Relaxed structures: Pnma Co2Si(101) on F-43m AlSb(111)A

4 cells of Co2Si(101) on 8 of AlSb(111)A, with [10-1] along [10-1]; the film is strained by +3.2% and +2.9% in the plane and −2.4% along its normal. The learned potential PET-MAD placed the film on the substrate, for up to three pairs of terminations. DFT then relaxed up to 6 Å on each side of the interface, with the rest of the substrate held and the rest of the film rigid, and the same atoms of each slab alone.

The interface (56 Al, 96 Co, 56 Sb and 48 Si atoms), relaxed in r2SCAN+rVV10:
256
Lattice="8.7189 0 0 0 15.1016 0 0 0 48" pbc="T T F"
Al 0.002 5.039 6.932
Al 4.361 12.589 6.932
Sb 4.36 2.517 7.668
Sb 0.001 10.068 7.668
Sb 0.002 2.628 8.043
Sb 2.092 6.245 8.042
Sb 6.631 6.24 8.045
Sb 4.361 10.179 8.043
Sb 2.272 13.791 8.045
Sb 6.452 13.796 8.042
Al 0.003 0.008 8.6
Al 4.362 7.559 8.6
Al 4.361 0.185 8.923
Al 2.34 3.688 8.918
Al 6.38 3.685 8.918
Al 0.002 7.736 8.923
Al 2.021 11.236 8.918
Al 6.699 11.239 8.918
Sb 0.001 0 11.375
Sb 4.361 7.551 11.375
Sb 4.36 0.008 11.572
Sb 2.188 3.77 11.568
Sb 6.532 3.77 11.568
Sb 0 7.559 11.572
Sb 2.173 11.321 11.568
Sb 6.548 11.321 11.568
Al 2.18 1.258 12.394
Al 6.539 1.258 12.394
Al 0 5.034 12.394
Al 4.359 5.034 12.394
Al 2.18 8.809 12.394
Al 6.539 8.809 12.394
Al 0 12.585 12.394
Al 4.359 12.585 12.394
Sb 2.18 1.258 15.064
Sb 6.539 1.258 15.064
Sb 0 5.034 15.064
Sb 4.359 5.034 15.064
Sb 2.18 8.809 15.064
Sb 6.539 8.809 15.064
Sb 0 12.585 15.064
Sb 4.359 12.585 15.064
Al 0 2.517 15.954
Al 4.359 2.517 15.954
Al 2.18 6.292 15.954
Al 6.539 6.292 15.954
Al 0 10.068 15.954
Al 4.359 10.068 15.954
Al 2.18 13.843 15.954
Al 6.539 13.843 15.954
Sb 0 2.517 18.623
Sb 4.359 2.517 18.623
Sb 2.18 6.292 18.623
Sb 6.539 6.292 18.623
Sb 0 10.068 18.623
Sb 4.359 10.068 18.623
Sb 2.18 13.843 18.623
Sb 6.539 13.843 18.623
Al 0 0 19.513
Al 4.359 0 19.513
Al 2.18 3.775 19.513
Al 6.539 3.775 19.513
Al 0 7.551 19.513
Al 4.359 7.551 19.513
Al 2.18 11.326 19.513
Al 6.539 11.326 19.513
Sb 0 0 22.183
Sb 4.359 0 22.183
Sb 2.18 3.775 22.183
Sb 6.539 3.775 22.183
Sb 0 7.551 22.183
Sb 4.359 7.551 22.183
Sb 2.18 11.326 22.183
Sb 6.539 11.326 22.183
Al 2.18 1.258 23.073
Al 6.539 1.258 23.073
Al 0 5.034 23.073
Al 4.359 5.034 23.073
Al 2.18 8.809 23.073
Al 6.539 8.809 23.073
Al 0 12.585 23.073
Al 4.359 12.585 23.073
Sb 4.366 5.079 25.712
Sb 8.632 5.082 25.706
Sb 2.197 8.717 25.739
Sb 0.044 12.635 25.705
Sb 4.332 12.6 25.695
Sb 6.569 1.133 25.765
Sb 2.241 1.176 25.751
Sb 6.523 8.697 25.865
Al 0.056 2.537 26.413
Al 4.402 2.554 26.496
Al 0.019 10.098 26.451
Al 4.337 10.099 26.535
Al 2.139 6.167 26.744
Al 6.517 13.639 26.802
Al 2.224 13.795 26.867
Al 6.478 6.142 27.003
Sb 0.54 7.401 28.878
Sb 0.06 3.084 29.068
Sb 3.565 3.055 29.123
Sb 8.609 10.693 29.12
Sb 0.27 14.81 29.06
Sb 5.933 0.959 29.171
Al 6.436 4.57 29.244
Sb 3.755 7.237 29.192
Sb 3.642 10.567 29.198
Al 6.556 12.972 29.337
Al 1.956 5.159 29.389
Al 1.984 12.67 29.418
Al 3.458 14.725 29.397
Al 6.805 7.128 29.758
Co 8.68 5.228 30.611
Co 8.709 12.721 30.651
Co 0.021 8.913 30.805
Co 0.081 1.401 30.886
Co 3.775 5.156 30.998
Co 1.789 10.809 31.035
Co 3.822 12.666 30.99
Co 3.825 1.388 31.063
Co 1.8 3.295 31.051
Co 1.816 7.032 31.078
Co 1.789 14.558 31.108
Co 3.742 8.923 31.163
Si 5.19 3.292 31.308
Si 5.216 10.779 31.284
Si 5.195 14.514 31.292
Co 6.347 5.21 31.513
Si 5.048 7.036 31.483
Co 6.367 8.847 31.533
Co 6.373 1.384 31.579
Co 6.376 12.655 31.623
Si 8.093 3.303 31.858
Si 8.091 10.822 31.869
Si 8.084 14.575 31.854
Si 8.199 7.029 31.95
Si 1.867 1.375 32.406
Si 1.803 5.146 32.404
Si 1.774 8.931 32.427
Si 1.854 12.685 32.399
Co 3.537 3.301 32.831
Co 3.544 10.824 32.844
Co 3.553 14.571 32.818
Co 3.441 7.014 32.912
Co 8.151 1.374 33.234
Co 8.184 5.135 33.167
Co 8.151 8.944 33.225
Co 8.206 12.706 33.171
Co 6.313 3.275 33.294
Co 6.351 7.033 33.349
Co 6.309 10.765 33.303
Co 6.308 14.593 33.3
Si 4.893 1.38 33.391
Si 4.912 5.159 33.408
Si 4.905 8.908 33.389
Si 4.901 12.687 33.411
Co 1.156 3.253 33.627
Co 1.159 10.825 33.626
Co 1.159 14.591 33.65
Co 1.128 7.032 33.661
Co 2.88 1.372 34.474
Co 2.876 5.143 34.491
Co 2.877 8.924 34.477
Co 2.88 12.708 34.483
Si 7.913 3.253 34.901
Si 7.921 7.037 34.946
Si 7.912 10.81 34.904
Si 7.912 14.59 34.897
Co 6.522 12.694 35.048
Co 6.497 1.374 35.059
Co 4.591 3.258 35.053
Co 6.519 5.142 35.055
Co 4.593 7.037 35.06
Co 6.497 8.919 35.072
Co 4.592 10.811 35.056
Co 4.594 14.587 35.052
Co 0.493 5.139 35.339
Co 0.499 8.933 35.349
Co 0.494 12.7 35.339
Co 0.498 1.373 35.351
Si 2.255 3.253 35.639
Si 2.257 10.816 35.638
Si 2.263 14.59 35.645
Si 2.268 7.037 35.651
Si 4.594 1.371 36.392
Si 4.594 5.146 36.392
Si 4.594 8.922 36.392
Si 4.594 12.697 36.392
Co 6.431 3.257 36.736
Co 6.431 7.032 36.736
Co 6.431 10.808 36.736
Co 6.431 14.583 36.736
Co 2.267 1.373 37.011
Co 2.267 5.149 37.011
Co 2.267 8.924 37.011
Co 2.267 12.699 37.011
Co 0.391 3.263 37.056
Co 0.391 7.038 37.056
Co 0.391 10.814 37.056
Co 0.391 14.589 37.056
Si 7.752 1.373 37.207
Si 7.752 5.148 37.207
Si 7.752 8.923 37.207
Si 7.752 12.699 37.207
Co 3.981 3.259 37.508
Co 3.981 7.034 37.508
Co 3.981 10.81 37.508
Co 3.981 14.585 37.508
Co 5.756 1.372 38.351
Co 5.756 5.147 38.351
Co 5.756 8.923 38.351
Co 5.756 12.698 38.351
Si 1.991 3.261 38.724
Si 1.991 7.036 38.724
Si 1.991 10.812 38.724
Si 1.991 14.587 38.724
Co 0.621 1.374 38.868
Co 7.463 3.257 38.913
Co 0.621 5.149 38.868
Co 7.463 7.032 38.913
Co 0.621 8.925 38.868
Co 7.463 10.807 38.913
Co 0.621 12.7 38.868
Co 7.463 14.583 38.913
Co 3.365 1.373 39.153
Co 3.365 5.148 39.153
Co 3.365 8.924 39.153
Co 3.365 12.699 39.153
Si 5.043 3.26 39.477
Si 5.043 7.035 39.477
Si 5.043 10.81 39.477
Si 5.043 14.586 39.477
Si 7.696 1.371 40.476
Si 7.696 5.146 40.476
Si 7.696 8.922 40.476
Si 7.696 12.697 40.476
Co 0.52 3.26 40.604
Co 0.52 7.035 40.604
Co 0.52 10.81 40.604
Co 0.52 14.586 40.604
Co 5.189 1.372 40.773
Co 3.161 3.26 40.803
Co 5.189 5.147 40.773
Co 3.161 7.035 40.803
Co 5.189 8.923 40.773
Co 3.161 10.811 40.803
Co 5.189 12.698 40.773
Co 3.161 14.586 40.803
Si 1.868 1.372 40.922
Si 1.868 5.148 40.922
Si 1.868 8.923 40.922
Si 1.868 12.698 40.922
Co 6.587 3.258 41.114
Co 6.587 7.033 41.114
Co 6.587 10.809 41.114
Co 6.587 14.584 41.114

The strained slab of Pnma Co2Si(101) alone (96 Co and 48 Si atoms), relaxed in r2SCAN+rVV10:
144
Lattice="8.7189 0 0 0 15.1016 0 0 0 24" pbc="T T F"
Co 0.333 1.36 6.927
Co 0.333 5.136 6.927
Co 0.332 8.911 6.927
Co 0.332 12.687 6.927
Si 5.075 7.023 7.05
Si 5.075 14.574 7.05
Si 5.073 3.248 7.051
Si 5.074 10.799 7.05
Co 3.766 1.36 7.241
Co 1.693 3.248 7.243
Co 3.766 5.136 7.241
Co 1.693 7.024 7.243
Co 3.766 8.911 7.241
Co 1.692 10.799 7.243
Co 3.766 12.687 7.241
Co 1.692 14.574 7.243
Co 6.375 1.361 7.443
Co 6.375 5.135 7.443
Co 6.375 8.911 7.443
Co 6.375 12.686 7.443
Si 7.883 3.248 7.503
Si 7.879 7.023 7.499
Si 7.88 10.799 7.5
Si 7.879 14.574 7.499
Si 1.867 1.36 8.558
Si 1.867 5.136 8.558
Si 1.867 8.911 8.558
Si 1.867 12.687 8.558
Co 3.527 3.248 8.849
Co 3.528 7.024 8.849
Co 3.527 10.799 8.849
Co 3.528 14.574 8.849
Co 8.137 1.36 9.125
Co 8.137 5.136 9.125
Co 8.137 8.911 9.125
Co 8.137 12.687 9.125
Co 6.293 3.248 9.185
Co 6.294 7.023 9.184
Co 6.294 10.799 9.185
Co 6.294 14.574 9.184
Si 4.923 1.36 9.304
Si 4.923 5.135 9.304
Si 4.923 8.911 9.305
Si 4.923 12.686 9.305
Co 1.136 3.248 9.679
Co 1.137 7.024 9.68
Co 1.137 10.799 9.68
Co 1.137 14.574 9.68
Co 2.939 1.361 10.521
Co 2.939 5.136 10.521
Co 2.939 8.911 10.521
Co 2.939 12.687 10.521
Si 7.873 3.248 10.823
Si 7.873 7.024 10.823
Si 7.873 10.799 10.823
Si 7.873 14.574 10.823
Co 6.507 1.359 10.997
Co 4.635 3.248 11.006
Co 6.507 5.135 10.997
Co 4.635 7.023 11.006
Co 6.507 8.91 10.997
Co 4.635 10.798 11.005
Co 6.507 12.686 10.997
Co 4.635 14.574 11.006
Co 0.472 1.362 11.307
Co 0.472 5.137 11.307
Co 0.472 8.912 11.307
Co 0.472 12.688 11.307
Si 2.275 3.249 11.629
Si 2.275 7.024 11.629
Si 2.275 10.799 11.629
Si 2.275 14.575 11.629
Si 4.598 1.359 12.352
Si 4.598 5.135 12.352
Si 4.598 8.91 12.352
Si 4.598 12.685 12.352
Co 6.434 3.245 12.696
Co 6.434 7.02 12.696
Co 6.434 10.796 12.696
Co 6.434 14.571 12.696
Co 2.271 1.361 12.971
Co 0.395 3.251 13.016
Co 2.271 5.137 12.971
Co 0.395 7.027 13.016
Co 2.271 8.912 12.971
Co 0.395 10.802 13.016
Co 2.271 12.688 12.971
Co 0.395 14.577 13.016
Si 7.755 1.361 13.167
Si 7.755 5.136 13.167
Si 7.755 8.911 13.167
Si 7.755 12.687 13.167
Co 3.984 3.247 13.468
Co 3.984 7.022 13.468
Co 3.984 10.798 13.468
Co 3.984 14.573 13.468
Co 5.759 1.36 14.311
Co 5.759 5.135 14.311
Co 5.759 8.911 14.311
Co 5.759 12.686 14.311
Si 1.995 3.249 14.684
Si 1.995 7.024 14.684
Si 1.995 10.8 14.684
Si 1.995 14.575 14.684
Co 0.624 1.362 14.828
Co 0.624 5.137 14.828
Co 0.624 8.913 14.828
Co 0.624 12.688 14.828
Co 7.467 3.245 14.873
Co 7.467 7.02 14.873
Co 7.467 10.796 14.873
Co 7.467 14.571 14.873
Co 3.368 1.361 15.113
Co 3.368 5.137 15.113
Co 3.368 8.912 15.113
Co 3.368 12.687 15.113
Si 5.046 3.248 15.437
Si 5.046 7.023 15.437
Si 5.046 10.799 15.437
Si 5.046 14.574 15.437
Si 7.699 1.359 16.436
Si 7.699 5.135 16.436
Si 7.699 8.91 16.436
Si 7.699 12.685 16.436
Co 0.524 3.248 16.564
Co 0.524 7.023 16.564
Co 0.524 10.799 16.564
Co 0.524 14.574 16.564
Co 5.193 1.36 16.733
Co 5.193 5.136 16.733
Co 5.193 8.911 16.733
Co 5.193 12.686 16.733
Co 3.164 3.248 16.763
Co 3.164 7.024 16.763
Co 3.164 10.799 16.763
Co 3.164 14.574 16.763
Si 1.871 1.361 16.882
Si 1.871 5.136 16.882
Si 1.871 8.911 16.882
Si 1.871 12.687 16.882
Co 6.59 3.246 17.075
Co 6.59 7.022 17.075
Co 6.59 10.797 17.075
Co 6.59 14.572 17.075

The interface (56 Al, 96 Co, 56 Sb and 48 Si atoms), relaxed in r2SCAN+rVV10:
256
Lattice="8.7189 0 0 0 15.1016 0 0 0 48" pbc="T T F"
Al 0.002 5.039 6.644
Al 4.361 12.589 6.644
Sb 4.36 2.517 7.379
Sb 0.001 10.068 7.379
Sb 0.002 2.628 7.754
Sb 2.092 6.245 7.753
Sb 6.631 6.24 7.757
Sb 4.361 10.179 7.754
Sb 2.272 13.791 7.757
Sb 6.452 13.796 7.753
Al 0.003 0.008 8.312
Al 4.362 7.559 8.312
Al 4.361 0.185 8.635
Al 2.34 3.688 8.63
Al 6.38 3.685 8.63
Al 0.002 7.736 8.635
Al 2.021 11.236 8.63
Al 6.699 11.239 8.63
Sb 0.001 0 11.086
Sb 4.361 7.551 11.086
Sb 4.36 0.008 11.283
Sb 2.188 3.77 11.28
Sb 6.532 3.77 11.279
Sb 0 7.559 11.283
Sb 2.173 11.321 11.279
Sb 6.548 11.321 11.28
Al 2.18 1.258 12.106
Al 6.539 1.258 12.106
Al 0 5.034 12.106
Al 4.359 5.034 12.106
Al 2.18 8.809 12.106
Al 6.539 8.809 12.106
Al 0 12.585 12.106
Al 4.359 12.585 12.106
Sb 2.18 1.258 14.776
Sb 6.539 1.258 14.776
Sb 0 5.034 14.776
Sb 4.359 5.034 14.776
Sb 2.18 8.809 14.776
Sb 6.539 8.809 14.776
Sb 0 12.585 14.776
Sb 4.359 12.585 14.776
Al 0 2.517 15.665
Al 4.359 2.517 15.665
Al 2.18 6.292 15.665
Al 6.539 6.292 15.665
Al 0 10.068 15.665
Al 4.359 10.068 15.665
Al 2.18 13.843 15.665
Al 6.539 13.843 15.665
Sb 0 2.517 18.335
Sb 4.359 2.517 18.335
Sb 2.18 6.292 18.335
Sb 6.539 6.292 18.335
Sb 0 10.068 18.335
Sb 4.359 10.068 18.335
Sb 2.18 13.843 18.335
Sb 6.539 13.843 18.335
Al 0 0 19.225
Al 4.359 0 19.225
Al 2.18 3.775 19.225
Al 6.539 3.775 19.225
Al 0 7.551 19.225
Al 4.359 7.551 19.225
Al 2.18 11.326 19.225
Al 6.539 11.326 19.225
Sb 0 0 21.895
Sb 4.359 0 21.895
Sb 2.18 3.775 21.895
Sb 6.539 3.775 21.895
Sb 0 7.551 21.895
Sb 4.359 7.551 21.895
Sb 2.18 11.326 21.895
Sb 6.539 11.326 21.895
Al 2.18 1.258 22.785
Al 6.539 1.258 22.785
Al 0 5.034 22.785
Al 4.359 5.034 22.785
Al 2.18 8.809 22.785
Al 6.539 8.809 22.785
Al 0 12.585 22.785
Al 4.359 12.585 22.785
Sb 6.677 1.344 25.418
Sb 4.47 5.105 25.435
Sb 8.661 5.08 25.447
Sb 6.684 8.935 25.431
Sb 4.439 12.671 25.431
Sb 2.183 1.274 25.456
Sb 2.224 8.864 25.462
Sb 0.219 12.72 25.587
Al 4.418 2.53 26.118
Al 2.201 6.287 26.115
Al 4.46 10.134 26.196
Al 6.646 13.933 26.279
Al 6.576 6.469 26.4
Al 0.111 2.618 26.513
Al 0.123 10.198 26.479
Al 2.433 13.972 26.705
Sb 2.026 5.15 28.535
Sb 3.952 2.099 28.722
Sb 3.752 10.175 28.789
Sb 7.982 1.626 28.914
Sb 8.189 9.106 28.913
Sb 6.349 13.68 28.96
Sb 6.229 6.297 29.061
Al 3.58 14.423 29.081
Al 6.227 3.64 29.326
Al 6.335 11.039 29.356
Sb 0.669 13.982 29.594
Al 1.341 2.954 29.896
Al 1.315 10.688 29.925
Al 0.682 6.801 30.038
Si 3.256 4.892 30.809
Si 3.124 8.569 30.838
Si 3.213 12.259 30.904
Si 2.979 1.162 30.984
Co 4.944 14.018 31.002
Co 0.708 0.99 31.148
Co 4.804 2.913 31.068
Co 4.842 6.741 31.099
Co 4.874 10.482 31.12
Co 7.519 2.873 31.252
Co 0.844 4.821 31.326
Co 7.426 6.638 31.326
Co 0.825 8.714 31.269
Co 7.596 10.418 31.295
Co 7.487 14.179 31.315
Co 0.85 12.338 31.397
Si 6.201 0.998 31.601
Si 6.209 8.592 31.629
Si 6.205 4.752 31.682
Si 6.27 12.269 31.692
Co 2.537 14.245 31.709
Co 2.508 3.031 32.043
Co 2.515 6.715 31.961
Co 2.548 10.451 32.085
Co 4.253 1.015 32.763
Co 4.244 4.816 32.811
Co 4.232 8.572 32.796
Co 4.28 12.341 32.842
Si 0.416 2.899 32.913
Si 0.414 6.694 32.893
Si 0.476 14.248 32.913
Si 0.462 10.464 32.995
Co 7.853 0.994 33.19
Co 5.988 2.894 33.225
Co 7.861 4.776 33.213
Co 7.853 8.564 33.219
Co 7.896 12.342 33.237
Co 5.952 14.236 33.244
Co 5.951 6.691 33.27
Co 6.008 10.439 33.256
Co 1.781 0.997 33.451
Co 1.769 4.854 33.55
Co 1.76 8.546 33.529
Co 1.834 12.428 33.558
Si 3.553 14.243 33.831
Si 3.715 2.904 33.941
Si 3.624 6.691 33.925
Si 3.724 10.461 33.981
Si 5.982 1.013 34.578
Si 5.979 4.79 34.579
Si 5.97 8.562 34.594
Si 5.987 12.354 34.589
Co 7.786 2.893 34.891
Co 7.777 6.672 34.899
Co 7.791 10.454 34.913
Co 7.774 14.235 34.895
Co 3.605 1.001 35.21
Co 1.743 2.902 35.179
Co 3.602 4.798 35.232
Co 3.601 8.565 35.236
Co 1.743 10.479 35.194
Co 3.62 12.376 35.245
Co 1.737 14.263 35.243
Co 1.734 6.692 35.251
Si 0.386 1.024 35.39
Si 0.38 4.791 35.413
Si 0.381 8.572 35.413
Si 0.387 12.36 35.414
Co 5.338 2.904 35.724
Co 5.33 6.678 35.743
Co 5.343 10.462 35.734
Co 5.333 14.24 35.737
Co 7.072 1.026 36.566
Co 7.072 4.801 36.566
Co 7.072 8.576 36.566
Co 7.072 12.352 36.566
Si 3.336 2.912 36.9
Si 3.336 6.687 36.9
Si 3.336 10.462 36.9
Si 3.336 14.238 36.9
Co 1.984 1.024 37.081
Co 0.101 2.91 37.089
Co 1.984 4.799 37.081
Co 0.101 6.686 37.089
Co 1.984 8.575 37.081
Co 0.101 10.461 37.089
Co 1.984 12.35 37.081
Co 0.101 14.236 37.089
Co 4.653 1.023 37.392
Co 4.653 4.798 37.392
Co 4.653 8.574 37.392
Co 4.653 12.349 37.392
Si 6.498 2.912 37.7
Si 6.498 6.688 37.7
Si 6.498 10.463 37.7
Si 6.498 14.238 37.7
Si 0.078 1.023 38.394
Si 0.078 4.798 38.394
Si 0.078 8.573 38.394
Si 0.078 12.349 38.394
Co 1.911 2.911 38.775
Co 1.911 6.687 38.775
Co 1.911 10.462 38.775
Co 1.911 14.238 38.775
Co 6.455 1.024 39.047
Co 6.455 4.799 39.047
Co 6.455 8.575 39.047
Co 6.455 12.35 39.047
Co 4.621 2.91 39.07
Co 4.621 6.685 39.07
Co 4.621 10.461 39.07
Co 4.621 14.236 39.07
Si 3.244 1.023 39.304
Si 3.244 4.798 39.304
Si 3.244 8.574 39.304
Si 3.244 12.349 39.304
Co 8.136 2.911 39.529
Co 8.136 6.686 39.529
Co 8.136 10.462 39.529
Co 8.136 14.237 39.529
Co 1.196 1.024 40.354
Co 1.196 4.799 40.354
Co 1.196 8.575 40.354
Co 1.196 12.35 40.354
Co 4.884 1.026 40.844
Co 2.957 2.908 40.846
Si 6.169 2.912 40.81
Co 4.884 4.801 40.844
Co 2.957 6.684 40.846
Si 6.169 6.688 40.81
Co 4.884 8.576 40.844
Co 2.957 10.459 40.846
Si 6.169 10.463 40.81
Co 4.884 12.352 40.844
Co 2.957 14.235 40.846
Si 6.169 14.238 40.81
Co 7.6 1.021 41.119
Co 7.6 4.797 41.119
Co 7.6 8.572 41.119
Co 7.6 12.347 41.119
Si 0.675 2.912 41.384
Si 0.675 6.687 41.384
Si 0.675 10.463 41.384
Si 0.675 14.238 41.384

The strained slab of Pnma Co2Si(101) alone (96 Co and 48 Si atoms), relaxed in r2SCAN+rVV10:
144
Lattice="8.7189 0 0 0 15.1016 0 0 0 24" pbc="T T F"
Si 3.079 1.036 6.765
Si 3.079 4.812 6.765
Si 3.079 8.587 6.765
Si 3.079 12.363 6.765
Co 4.895 2.924 7.028
Co 4.895 6.699 7.028
Co 4.895 10.475 7.028
Co 4.895 14.25 7.028
Co 0.771 1.037 7.293
Si 6.335 1.036 7.29
Co 7.617 2.924 7.321
Co 0.771 4.812 7.293
Si 6.335 4.811 7.29
Co 7.617 6.699 7.321
Co 0.771 8.587 7.293
Si 6.335 8.587 7.29
Co 7.617 10.474 7.321
Co 0.771 12.363 7.293
Si 6.335 12.362 7.29
Co 7.617 14.25 7.321
Co 2.566 2.924 7.784
Co 2.566 6.699 7.784
Co 2.566 10.475 7.784
Co 2.566 14.25 7.784
Co 4.354 1.036 8.632
Co 4.354 4.811 8.632
Co 4.354 8.587 8.632
Co 4.354 12.362 8.632
Si 0.526 2.924 8.844
Si 0.526 6.699 8.844
Si 0.526 10.475 8.844
Si 0.526 14.25 8.844
Co 7.871 1.036 9.1
Co 6.017 2.924 9.104
Co 7.871 4.812 9.1
Co 6.017 6.699 9.104
Co 7.871 8.587 9.1
Co 6.017 10.475 9.104
Co 7.871 12.362 9.1
Co 6.017 14.25 9.104
Co 1.863 1.036 9.375
Co 1.863 4.812 9.375
Co 1.863 8.587 9.375
Co 1.863 12.362 9.375
Si 3.671 2.924 9.741
Si 3.671 6.699 9.741
Si 3.671 10.475 9.741
Si 3.671 14.25 9.741
Si 5.987 1.036 10.444
Si 5.987 4.811 10.444
Si 5.987 8.587 10.444
Si 5.987 12.362 10.444
Co 7.801 2.924 10.753
Co 7.801 6.699 10.753
Co 7.801 10.475 10.753
Co 7.801 14.25 10.753
Co 3.654 1.036 11.065
Co 1.775 2.924 11.074
Co 3.654 4.811 11.065
Co 1.775 6.699 11.074
Co 3.654 8.587 11.065
Co 1.775 10.475 11.074
Co 3.654 12.362 11.065
Co 1.775 14.25 11.074
Si 0.421 1.036 11.254
Si 0.421 4.811 11.254
Si 0.421 8.587 11.254
Si 0.421 12.362 11.254
Co 5.365 2.924 11.592
Co 5.365 6.699 11.592
Co 5.365 10.475 11.592
Co 5.365 14.25 11.592
Co 7.109 1.038 12.412
Co 7.109 4.813 12.412
Co 7.109 8.588 12.412
Co 7.109 12.364 12.412
Si 3.373 2.924 12.746
Si 3.373 6.699 12.746
Si 3.373 10.475 12.746
Si 3.373 14.25 12.746
Co 2.021 1.036 12.927
Co 0.138 2.922 12.935
Co 2.021 4.811 12.927
Co 0.138 6.698 12.935
Co 2.021 8.587 12.927
Co 0.138 10.473 12.935
Co 2.021 12.362 12.927
Co 0.138 14.249 12.935
Co 4.69 1.035 13.239
Co 4.69 4.81 13.239
Co 4.69 8.586 13.239
Co 4.69 12.361 13.239
Si 6.535 2.924 13.547
Si 6.535 6.7 13.547
Si 6.535 10.475 13.547
Si 6.535 14.251 13.547
Si 0.115 1.035 14.241
Si 0.115 4.81 14.241
Si 0.115 8.586 14.241
Si 0.115 12.361 14.241
Co 1.948 2.924 14.622
Co 1.948 6.699 14.622
Co 1.948 10.474 14.622
Co 1.948 14.25 14.622
Co 6.492 1.036 14.894
Co 4.658 2.922 14.916
Co 6.492 4.811 14.894
Co 4.658 6.698 14.916
Co 6.492 8.587 14.894
Co 4.658 10.473 14.916
Co 6.492 12.362 14.894
Co 4.658 14.248 14.916
Si 3.281 1.035 15.15
Si 3.281 4.811 15.15
Si 3.281 8.586 15.15
Si 3.281 12.361 15.15
Co 8.173 2.923 15.376
Co 8.173 6.698 15.376
Co 8.173 10.474 15.376
Co 8.173 14.249 15.376
Co 1.233 1.036 16.201
Co 1.233 4.811 16.201
Co 1.233 8.587 16.201
Co 1.233 12.362 16.201
Co 4.921 1.038 16.691
Co 2.994 2.921 16.692
Si 6.206 2.924 16.656
Co 4.921 4.813 16.691
Co 2.994 6.696 16.692
Si 6.206 6.7 16.656
Co 4.921 8.588 16.691
Co 2.994 10.471 16.692
Si 6.206 10.475 16.656
Co 4.921 12.364 16.691
Co 2.994 14.247 16.692
Si 6.206 14.251 16.656
Co 7.637 1.033 16.965
Co 7.637 4.809 16.965
Co 7.637 8.584 16.965
Co 7.637 12.36 16.965
Si 0.712 2.924 17.231
Si 0.712 6.699 17.231
Si 0.712 10.475 17.231
Si 0.712 14.25 17.231
